Relaxed structures from a DFT study of tBuCOOH adsorbed on Mo(110), with half a layer of O in threefold hollows (2×1)

They can include metastable forms and reference structures, such as a clean host or a free molecule. Learned potentials proposed many of the starting structures, and made any amorphous part.

A slab (C5H10Mo64O10), relaxed in r2SCAN+rVV10 with the first 32 atoms held:
89
Lattice="10.8912 0 0 -3.6304 10.2683 0 0 0 29" pbc="T T F"
Mo 0.908 1.284 5
Mo 3.63 1.284 5
Mo 6.353 1.284 5
Mo 9.076 1.284 5
Mo 0 3.851 5
Mo 2.723 3.851 5
Mo 5.446 3.851 5
Mo 8.168 3.851 5
Mo -0.908 6.418 5
Mo 1.815 6.418 5
Mo 4.538 6.418 5
Mo 7.261 6.418 5
Mo -1.815 8.985 5
Mo 0.908 8.985 5
Mo 3.63 8.985 5
Mo 6.353 8.985 5
Mo 0 0 7.223
Mo 2.723 0 7.223
Mo 5.446 0 7.223
Mo 8.168 0 7.223
Mo -0.908 2.567 7.223
Mo 1.815 2.567 7.223
Mo 4.538 2.567 7.223
Mo 7.261 2.567 7.223
Mo -1.815 5.134 7.223
Mo 0.908 5.134 7.223
Mo 3.63 5.134 7.223
Mo 6.353 5.134 7.223
Mo -2.723 7.701 7.223
Mo 0 7.701 7.223
Mo 2.723 7.701 7.223
Mo 5.446 7.701 7.223
Mo 3.614 1.3 9.431
Mo 9.052 1.293 9.426
Mo 2.703 3.871 9.446
Mo 8.15 3.864 9.424
Mo 1.808 6.42 9.449
Mo 7.244 6.432 9.425
Mo 0.886 9.003 9.418
Mo 6.338 9.007 9.425
Mo 0.904 1.291 9.48
Mo 6.347 1.291 9.485
Mo -0.01 3.851 9.477
Mo 5.428 3.872 9.494
Mo -0.903 6.42 9.48
Mo 4.538 6.427 9.496
Mo -1.823 8.994 9.481
Mo 3.622 8.993 9.477
Mo 5.339 0.076 11.634
Mo 10.78 0.081 11.631
Mo 9.867 2.646 11.616
Mo 4.426 2.665 11.636
Mo 8.96 5.223 11.618
Mo 2.615 7.825 11.591
Mo 8.066 7.783 11.626
Mo 1.816 2.526 11.686
Mo 7.273 2.535 11.697
Mo 0.928 5.123 11.726
Mo 6.382 5.104 11.692
Mo 3.525 5.159 11.721
Mo 0.007 7.68 11.677
Mo 5.468 7.675 11.681
Mo -0.883 10.241 11.697
Mo 4.557 10.239 11.7
O 1.306 0.905 12.812
O 6.745 0.908 12.818
O 0.381 3.444 12.808
O 5.86 3.481 12.827
O -0.526 6.054 12.812
O -1.413 8.618 12.815
O 4.047 8.599 12.818
O 5.033 6.063 12.89
O 2.385 5.416 13.611
H 4.481 6.091 14.226
H 0.452 7.329 14.689
H 0.069 4.858 14.811
C 2.686 5.781 14.786
O 3.894 6.103 15.086
C 0.997 7.305 15.634
H 1.742 8.104 15.644
C 0.596 4.82 15.76
H 1.048 3.831 15.863
C 1.648 5.925 15.869
H 0.282 7.49 16.437
H -0.129 4.951 16.565
C 2.317 5.899 17.244
H 2.839 4.956 17.413
H 3.031 6.712 17.361
H 1.544 6.003 18.007

A slab (C5H10Mo64O10), relaxed in r2SCAN+rVV10 with the first 32 atoms held:
89
Lattice="10.8912 0 0 -3.6304 10.2683 0 0 0 29" pbc="T T F"
Mo 0.908 1.284 5
Mo 3.63 1.284 5
Mo 6.353 1.284 5
Mo 9.076 1.284 5
Mo 0 3.851 5
Mo 2.723 3.851 5
Mo 5.446 3.851 5
Mo 8.168 3.851 5
Mo -0.908 6.418 5
Mo 1.815 6.418 5
Mo 4.538 6.418 5
Mo 7.261 6.418 5
Mo -1.815 8.985 5
Mo 0.908 8.985 5
Mo 3.63 8.985 5
Mo 6.353 8.985 5
Mo 0 0 7.223
Mo 2.723 0 7.223
Mo 5.446 0 7.223
Mo 8.168 0 7.223
Mo -0.908 2.567 7.223
Mo 1.815 2.567 7.223
Mo 4.538 2.567 7.223
Mo 7.261 2.567 7.223
Mo -1.815 5.134 7.223
Mo 0.908 5.134 7.223
Mo 3.63 5.134 7.223
Mo 6.353 5.134 7.223
Mo -2.723 7.701 7.223
Mo 0 7.701 7.223
Mo 2.723 7.701 7.223
Mo 5.446 7.701 7.223
Mo 3.623 1.286 9.449
Mo 9.059 1.298 9.425
Mo 2.701 3.869 9.419
Mo 8.153 3.873 9.425
Mo 1.799 6.434 9.431
Mo 7.237 6.427 9.426
Mo 0.888 9.005 9.446
Mo 6.335 8.998 9.424
Mo 0.912 1.286 9.48
Mo 6.354 1.292 9.496
Mo -0.007 3.86 9.482
Mo 5.437 3.859 9.477
Mo -0.911 6.425 9.48
Mo 4.532 6.425 9.485
Mo -1.826 8.985 9.477
Mo 3.613 9.006 9.494
Mo 10.775 0.089 11.618
Mo 9.881 2.648 11.626
Mo 4.43 2.691 11.591
Mo 3.523 5.209 11.634
Mo 8.965 5.215 11.631
Mo 2.61 7.798 11.636
Mo 8.052 7.78 11.615
Mo 5.34 0.024 11.72
Mo 1.823 2.545 11.678
Mo 7.283 2.541 11.681
Mo 0.932 5.106 11.697
Mo 6.372 5.105 11.7
Mo 0 7.659 11.685
Mo 5.457 7.669 11.697
Mo 4.566 10.238 11.693
Mo -0.888 10.256 11.726
O 1.29 0.919 12.813
O 0.402 3.483 12.815
O 5.861 3.464 12.818
O -0.509 6.038 12.812
O 4.93 6.042 12.818
O -1.435 8.576 12.807
O 4.045 8.615 12.827
O 6.847 0.929 12.891
O 4.199 0.275 13.61
H 6.293 0.956 14.227
H 2.258 2.168 14.697
C 4.5 0.636 14.786
H -1.745 9.964 14.811
O 5.706 0.963 15.086
C 2.799 2.142 15.644
H 3.536 2.947 15.664
H -0.752 8.935 15.847
C -1.212 9.922 15.757
C 3.461 0.766 15.871
H 2.078 2.313 16.446
H -1.934 10.038 16.567
C 4.132 0.737 17.246
H 4.841 1.553 17.367
H 1.03 10.064 17.408
H 3.36 0.831 18.011

A slab (C5H10Mo64O10), relaxed in r2SCAN+rVV10 with the first 32 atoms held:
89
Lattice="10.8912 0 0 -3.6304 10.2683 0 0 0 29" pbc="T T F"
Mo 0.908 1.284 5
Mo 3.63 1.284 5
Mo 6.353 1.284 5
Mo 9.076 1.284 5
Mo 0 3.851 5
Mo 2.723 3.851 5
Mo 5.446 3.851 5
Mo 8.168 3.851 5
Mo -0.908 6.418 5
Mo 1.815 6.418 5
Mo 4.538 6.418 5
Mo 7.261 6.418 5
Mo -1.815 8.985 5
Mo 0.908 8.985 5
Mo 3.63 8.985 5
Mo 6.353 8.985 5
Mo 0 0 7.223
Mo 2.723 0 7.223
Mo 5.446 0 7.223
Mo 8.168 0 7.223
Mo -0.908 2.567 7.223
Mo 1.815 2.567 7.223
Mo 4.538 2.567 7.223
Mo 7.261 2.567 7.223
Mo -1.815 5.134 7.223
Mo 0.908 5.134 7.223
Mo 3.63 5.134 7.223
Mo 6.353 5.134 7.223
Mo -2.723 7.701 7.223
Mo 0 7.701 7.223
Mo 2.723 7.701 7.223
Mo 5.446 7.701 7.223
Mo 3.607 1.291 9.426
Mo 9.061 1.299 9.429
Mo 2.705 3.865 9.426
Mo 8.146 3.871 9.442
Mo 1.799 6.432 9.425
Mo 7.25 6.422 9.448
Mo 0.892 9.006 9.429
Mo 6.332 9.004 9.418
Mo 0.903 1.292 9.485
Mo 6.35 1.289 9.479
Mo 5.431 3.849 9.47
Mo -0.017 3.871 9.492
Mo -0.908 6.427 9.495
Mo 4.542 6.42 9.486
Mo -1.822 8.993 9.476
Mo 3.623 8.994 9.482
Mo 5.335 0.086 11.63
Mo 10.787 0.07 11.638
Mo 4.431 2.657 11.616
Mo 9.873 2.66 11.628
Mo 3.521 5.232 11.621
Mo 2.623 7.779 11.627
Mo 8.062 7.831 11.598
Mo 1.834 2.535 11.696
Mo 7.258 2.529 11.68
Mo 0.936 5.109 11.693
Mo 6.383 5.14 11.722
Mo 8.988 5.158 11.707
Mo 0.019 7.665 11.687
Mo 5.456 7.685 11.683
Mo -0.884 10.244 11.698
Mo 4.563 10.24 11.697
O 1.298 0.911 12.816
O 6.759 0.907 12.81
O 5.835 3.444 12.818
O 0.42 3.478 12.821
O -0.449 6.058 12.845
O -1.398 8.608 12.814
O 4.034 8.619 12.817
O 4.937 6.048 12.883
O 7.679 5.334 13.556
H 5.547 5.849 14.256
H -0.966 4.418 14.665
C 7.348 5.454 14.768
H -1.285 6.89 14.955
O 6.131 5.729 15.093
H 8.826 3.26 15.439
C 9.344 4.214 15.563
C 8.36 5.345 15.875
C -1.792 6.7 15.901
H -2.481 7.521 16.109
H -0.85 4.115 16.397
H -1.046 6.667 16.696
H 7.098 4.165 17.2
C 7.662 5.099 17.213
H 6.978 5.908 17.466
H 8.421 5.03 17.994

A slab (C5H10Mo64O10), relaxed in r2SCAN+rVV10 with the first 32 atoms held:
89
Lattice="10.8912 0 0 -3.6304 10.2683 0 0 0 29" pbc="T T F"
Mo 0.908 1.284 5
Mo 3.63 1.284 5
Mo 6.353 1.284 5
Mo 9.076 1.284 5
Mo 0 3.851 5
Mo 2.723 3.851 5
Mo 5.446 3.851 5
Mo 8.168 3.851 5
Mo -0.908 6.418 5
Mo 1.815 6.418 5
Mo 4.538 6.418 5
Mo 7.261 6.418 5
Mo -1.815 8.985 5
Mo 0.908 8.985 5
Mo 3.63 8.985 5
Mo 6.353 8.985 5
Mo 0 0 7.223
Mo 2.723 0 7.223
Mo 5.446 0 7.223
Mo 8.168 0 7.223
Mo -0.908 2.567 7.223
Mo 1.815 2.567 7.223
Mo 4.538 2.567 7.223
Mo 7.261 2.567 7.223
Mo -1.815 5.134 7.223
Mo 0.908 5.134 7.223
Mo 3.63 5.134 7.223
Mo 6.353 5.134 7.223
Mo -2.723 7.701 7.223
Mo 0 7.701 7.223
Mo 2.723 7.701 7.223
Mo 5.446 7.701 7.223
Mo 3.613 1.298 9.424
Mo 9.067 1.287 9.449
Mo 2.708 3.874 9.426
Mo 8.147 3.868 9.421
Mo 1.791 6.428 9.426
Mo 7.244 6.433 9.43
Mo 0.889 8.999 9.424
Mo 6.334 9.005 9.443
Mo 0.909 1.295 9.492
Mo 6.358 1.285 9.482
Mo -0.008 3.859 9.478
Mo 5.439 3.859 9.482
Mo -0.914 6.425 9.485
Mo 4.535 6.425 9.48
Mo -1.832 9.006 9.493
Mo 3.621 8.986 9.479
Mo 5.329 0.09 11.619
Mo 4.435 2.647 11.626
Mo 9.878 2.685 11.597
Mo 3.519 5.215 11.631
Mo 8.968 5.211 11.634
Mo 2.603 7.777 11.616
Mo 8.056 7.794 11.635
Mo 10.783 0.03 11.708
Mo 1.837 2.541 11.683
Mo 7.273 2.542 11.686
Mo 0.926 5.106 11.7
Mo 6.378 5.104 11.697
Mo 0.01 7.67 11.697
Mo 5.444 7.655 11.68
Mo -0.882 10.239 11.692
Mo 4.559 10.249 11.728
O 6.737 0.922 12.81
O 0.416 3.469 12.817
O 5.845 3.482 12.813
O -0.515 6.044 12.818
O 4.938 6.038 12.815
O -1.407 8.616 12.829
O 4.007 8.572 12.812
O 1.397 0.929 12.889
O 9.672 0.173 13.62
H 0.891 0.775 14.249
C 10.06 0.202 14.823
H 3.688 9.999 14.819
H 5.233 8.069 14.98
O 0.366 0.566 15.121
H 7.645 1.26 15.64
C 7.73 0.174 15.721
C 5.636 8.463 15.914
H 6.666 8.122 16.037
C 5.546 10.006 15.951
H 3.5 10.116 16.573
H 5.042 8.065 16.738
C 9.697 0.262 17.29
H 9.689 1.353 17.316
H 7.081 10.191 17.49
H 5.415 10.165 18.084

A slab (C5H10Mo64O10), relaxed in rev-vdW-DF2 with the first 32 atoms held:
89
Lattice="10.9054 0 0 -3.6351 10.2817 0 0 0 29.0377" pbc="T T F"
Mo 0.909 1.286 5.007
Mo 3.635 1.286 5.007
Mo 6.361 1.286 5.007
Mo 9.088 1.286 5.007
Mo 0 3.856 5.007
Mo 2.727 3.856 5.007
Mo 5.453 3.856 5.007
Mo 8.179 3.856 5.007
Mo -0.909 6.426 5.007
Mo 1.817 6.426 5.007
Mo 4.544 6.426 5.007
Mo 7.27 6.426 5.007
Mo -1.817 8.997 5.007
Mo 0.909 8.997 5.007
Mo 3.635 8.997 5.007
Mo 6.361 8.997 5.007
Mo 0 0 7.232
Mo 2.727 0 7.232
Mo 5.453 0 7.232
Mo 8.179 0 7.232
Mo -0.909 2.57 7.232
Mo 1.817 2.57 7.232
Mo 4.544 2.57 7.232
Mo 7.27 2.57 7.232
Mo -1.817 5.141 7.232
Mo 0.909 5.141 7.232
Mo 3.635 5.141 7.232
Mo 6.361 5.141 7.232
Mo -2.727 7.711 7.232
Mo 0 7.711 7.232
Mo 2.727 7.711 7.232
Mo 5.453 7.711 7.232
Mo 3.617 1.303 9.442
Mo 9.063 1.296 9.436
Mo 8.158 3.869 9.434
Mo 7.252 6.442 9.435
Mo 0.886 9.016 9.43
Mo 6.345 9.02 9.435
Mo 0.904 1.293 9.492
Mo 6.353 1.293 9.497
Mo -0.01 3.858 9.491
Mo 2.705 3.877 9.457
Mo 5.433 3.878 9.507
Mo -0.905 6.427 9.493
Mo 1.809 6.429 9.46
Mo 4.543 6.435 9.506
Mo -1.826 9.006 9.494
Mo 3.626 9.006 9.488
Mo 5.34 0.085 11.65
Mo 10.79 0.086 11.646
Mo 9.873 2.651 11.629
Mo 8.967 5.234 11.634
Mo 2.618 7.838 11.606
Mo 8.073 7.801 11.64
Mo 1.809 2.535 11.696
Mo 7.274 2.544 11.706
Mo 4.429 2.671 11.654
Mo 0.919 5.133 11.741
Mo 6.383 5.116 11.702
Mo 3.525 5.177 11.733
Mo 0.001 7.694 11.689
Mo 5.467 7.692 11.69
Mo -0.894 10.26 11.707
Mo 4.553 10.258 11.709
O 1.31 0.91 12.836
O 6.759 0.912 12.842
O 0.377 3.451 12.828
O -0.529 6.065 12.838
O -1.41 8.632 12.838
O 4.054 8.614 12.841
O 5.871 3.489 12.852
O 5.047 6.075 12.911
O 2.389 5.4 13.636
H 4.503 6.058 14.267
H 0.055 4.814 14.849
C 2.694 5.737 14.827
H 0.462 7.305 14.76
O 3.914 6.045 15.135
C 1.003 7.255 15.715
C 0.597 4.759 15.799
H 1.753 8.059 15.751
H 1.05 3.76 15.88
C 1.655 5.864 15.92
H 0.276 7.421 16.523
H -0.127 4.876 16.619
C 2.33 5.809 17.298
H 3.058 6.619 17.43
H 2.847 4.852 17.452
H 1.555 5.908 18.072

A slab (C5H10Mo64O10), relaxed in vdW-DF2 with the first 32 atoms held:
89
Lattice="11.1831 0 0 -3.7277 10.5435 0 0 0 29.7772" pbc="T T F"
Mo 0.932 1.318 5.134
Mo 3.727 1.318 5.134
Mo 6.523 1.318 5.134
Mo 9.319 1.318 5.134
Mo 0 3.954 5.134
Mo 2.796 3.954 5.134
Mo 5.592 3.954 5.134
Mo 8.387 3.954 5.134
Mo -0.932 6.59 5.134
Mo 1.864 6.59 5.134
Mo 4.66 6.59 5.134
Mo 7.456 6.59 5.134
Mo -1.864 9.226 5.134
Mo 0.932 9.226 5.134
Mo 3.727 9.226 5.134
Mo 6.523 9.226 5.134
Mo 0 0 7.417
Mo 2.796 0 7.417
Mo 5.592 0 7.417
Mo 8.387 0 7.417
Mo -0.932 2.636 7.417
Mo 1.864 2.636 7.417
Mo 4.66 2.636 7.417
Mo 7.456 2.636 7.417
Mo -1.864 5.272 7.417
Mo 0.932 5.272 7.417
Mo 3.727 5.272 7.417
Mo 6.523 5.272 7.417
Mo -2.796 7.907 7.417
Mo 0 7.907 7.417
Mo 2.796 7.907 7.417
Mo 5.592 7.907 7.417
Mo 0.932 1.326 9.736
Mo 3.709 1.336 9.684
Mo 6.517 1.326 9.742
Mo 9.294 1.332 9.678
Mo -0.004 3.959 9.736
Mo 2.778 3.977 9.696
Mo 8.366 3.97 9.678
Mo -0.926 6.593 9.736
Mo 1.859 6.595 9.699
Mo 7.437 6.607 9.676
Mo -1.868 9.235 9.738
Mo 0.907 9.246 9.67
Mo 3.722 9.237 9.731
Mo 6.506 9.252 9.675
Mo 5.572 3.978 9.752
Mo 4.662 6.598 9.752
Mo 11.048 0.085 11.944
Mo 4.521 2.742 11.95
Mo 10.103 2.707 11.931
Mo 9.173 5.364 11.937
Mo 2.667 8.037 11.903
Mo 8.265 7.996 11.937
Mo 5.463 0.076 11.95
Mo 1.874 2.582 11.999
Mo 7.474 2.593 12.013
Mo 0.948 5.238 12.014
Mo 6.564 5.235 12.006
Mo 3.594 5.299 12.046
Mo 0.023 7.873 11.994
Mo 5.627 7.875 11.992
Mo -0.897 10.504 12.013
Mo 4.688 10.505 12.014
O 1.339 0.917 13.135
O 6.92 0.92 13.141
O 0.379 3.53 13.117
O -0.53 6.197 13.131
O -1.448 8.833 13.137
O 4.154 8.819 13.138
O 6.016 3.565 13.151
O 5.18 6.23 13.204
O 2.546 5.454 14.107
H 4.641 6.244 14.721
C 2.86 5.815 15.278
H 0.433 7.122 15.267
H 0.373 4.576 15.374
O 4.08 6.222 15.569
C 0.999 7.162 16.198
H 1.642 8.046 16.194
C 0.906 4.616 16.321
H 1.477 3.69 16.431
C 1.835 5.856 16.41
H 0.29 7.258 17.024
H 0.177 4.664 17.133
C 2.538 5.904 17.788
H 3.171 5.027 17.942
H 3.158 6.794 17.895
H 1.777 5.918 18.571
